Relaxed structures: P63/mmc Co(0001) on P-3m1 Ge2As2Te5(0001)

3 cells of Co(0001) on 1 of Ge2As2Te5(0001), with [01-10] along [11-20]; the film is strained by −3.8% and −3.8% in the plane and +4.1% along its normal. The learned potential PET-MAD placed the film on the substrate, for up to three pairs of terminations. DFT then relaxed up to 6 Å on each side of the interface, with the rest of the substrate held and the rest of the film rigid, and the same atoms of each slab alone.

The interface (As4Co18Ge4Te10), relaxed in r2SCAN+rVV10:
36
Lattice="4.111 0 0 -2.0555 3.5602 0 0 0 57.6" pbc="T T F"
Te 2.057 1.187 7.206
As 0.001 0.002 8.771
Te 0.004 2.375 10.597
Ge 2.055 1.187 12.295
Te 0 0 14.068
Ge 0 2.373 15.842
Te 2.055 1.187 17.543
As 0 0 19.409
Te 0 2.373 20.943
Te 2.055 1.187 24.078
As 0 0 25.613
Te 0 2.373 27.479
Ge 2.055 1.187 29.18
Te 0 0 30.953
Ge 0 2.373 32.727
Te 2.06 1.184 34.415
As 4.102 0.003 36.173
Te 0.002 2.371 37.828
Co 1.355 0.001 40.085
Co 3.408 1.172 40.085
Co 1.368 2.363 40.085
Co 2.044 1.179 42.077
Co -0.012 2.365 42.058
Co 2.044 3.552 42.078
Co 3.414 1.178 44.159
Co 1.357 2.363 44.159
Co -0.696 3.549 44.159
Co 2.043 1.176 46.177
Co -0.012 2.363 46.177
Co 2.043 3.55 46.177
Co 3.413 1.176 48.261
Co 1.358 2.363 48.261
Co -0.698 3.55 48.261
Co 2.043 1.176 50.345
Co -0.012 2.363 50.345
Co 2.043 3.55 50.345

The strained slab of P63/mmc Co(0001) alone (Co18), relaxed in r2SCAN+rVV10:
18
Lattice="4.111 0 0 -2.0555 3.5602 0 0 0 24" pbc="T T F"
Co 3.41 1.171 6.943
Co 1.355 2.358 6.943
Co -0.701 3.545 6.943
Co 2.042 1.175 8.924
Co -0.013 2.362 8.924
Co 2.042 3.549 8.924
Co 3.413 1.176 11.02
Co 1.357 2.362 11.02
Co -0.698 3.549 11.02
Co 2.043 1.177 13.042
Co -0.012 2.364 13.042
Co 2.043 3.551 13.042
Co 3.414 1.177 15.126
Co 1.358 2.364 15.126
Co -0.697 3.551 15.126
Co 2.043 1.177 17.21
Co -0.012 2.364 17.21
Co 2.043 3.551 17.21
